Relaxed crystal structures

AgScSe2 (R-3m), relaxed in r2SCAN:
{"group": "R-3m", "cell": {"a": 3.942, "c": 23.531}, "sites": [["Ag", "3a", 0, 0, 0], ["Sc", "3b", 0, 0, 0.5], ["Se", "6c", 0, 0, 0.1046]]}

AgScSe2 (P21/m), relaxed in r2SCAN:
{"group": "P2_1/m", "cell": {"a": 6.815, "b": 3.941, "c": 8.14, "beta": 106.5}, "sites": [["Ag", "2e", 0.1829, 0.25, 0.0045], ["Sc", "2e", 0.7494, 0.25, 0.4912], ["Se", "2e", 0.1421, 0.25, 0.6921], ["Se", "2e", 0.3477, 0.25, 0.3181]]}

ErAgTe2 (P3m1), relaxed in r2SCAN:
{"group": "P3m1", "cell": {"a": 4.444, "c": 7.349}, "sites": [["Er", "1a", 0, 0, 0], ["Te", "1b", "1/3", "2/3", 0.2427], ["Te", "1c", "2/3", "1/3", 0.7816], ["Ag", "1c", "2/3", "1/3", 0.4085]]}

NaAgSe (P4/nmm), relaxed in r2SCAN:
{"group": "P4/nmm", "origin": 2, "cell": {"a": 4.626, "c": 6.532}, "sites": [["Ag", "2a", 0.75, 0.25, 0], ["Na", "2b", 0.75, 0.25, 0.5], ["Se", "2c", 0.25, 0.25, 0.2395]]}

AgScSe2 (R-3m), relaxed in r2SCAN:
{"group": "R-3m", "cell": {"a": 3.908, "c": 83.128}, "sites": [["Ag", "3a", 0, 0, 0], ["Ag", "3b", 0, 0, 0.5], ["Ag", "6c", 0, 0, 0.4204], ["Sc", "6c", 0, 0, 0.3807], ["Sc", "6c", 0, 0, 0.4602], ["Se", "6c", 0, 0, 0.0297], ["Se", "6c", 0, 0, 0.7325], ["Se", "6c", 0, 0, 0.1085], ["Se", "6c", 0, 0, 0.812]]}

LuAgSe2 (R-3m), relaxed in r2SCAN:
{"group": "R-3m", "cell": {"a": 4.036, "c": 83.817}, "sites": [["Ag", "3a", 0, 0, 0], ["Ag", "3b", 0, 0, 0.5], ["Ag", "6c", 0, 0, 0.4206], ["Lu", "6c", 0, 0, 0.3809], ["Lu", "6c", 0, 0, 0.4603], ["Se", "6c", 0, 0, 0.0294], ["Se", "6c", 0, 0, 0.7333], ["Se", "6c", 0, 0, 0.108], ["Se", "6c", 0, 0, 0.8127]]}

LuAgSe2 (P3m1), relaxed in r2SCAN:
{"group": "P3m1", "cell": {"a": 4.107, "c": 6.998}, "sites": [["Lu", "1a", 0, 0, 0], ["Se", "1b", "1/3", "2/3", 0.2312], ["Se", "1c", "2/3", "1/3", 0.7938], ["Ag", "1c", "2/3", "1/3", 0.4269]]}

LuAgSe2 (R3m), relaxed in r2SCAN:
{"group": "R3m", "cell": {"a": 4.106, "c": 86.865}, "sites": [["Ag", "3a", 0, 0, 0], ["Ag", "3a", 0, 0, 0.0799], ["Ag", "3a", 0, 0, 0.1606], ["Ag", "3a", 0, 0, 0.2414], ["Lu", "3a", 0, 0, 0.3787], ["Lu", "3a", 0, 0, 0.4594], ["Lu", "3a", 0, 0, 0.5402], ["Lu", "3a", 0, 0, 0.6209], ["Se", "3a", 0, 0, 0.0286], ["Se", "3a", 0, 0, 0.1093], ["Se", "3a", 0, 0, 0.19], ["Se", "3a", 0, 0, 0.2707], ["Se", "3a", 0, 0, 0.7304], ["Se", "3a", 0, 0, 0.8111], ["Se", "3a", 0, 0, 0.8919], ["Se", "3a", 0, 0, 0.9719]]}

LuAgSe2 (R-3m), relaxed in r2SCAN:
{"group": "R-3m", "cell": {"a": 4.115, "c": 23.718}, "sites": [["Ag", "3a", 0, 0, 0], ["Lu", "3b", 0, 0, 0.5], ["Se", "6c", 0, 0, 0.1038]]}
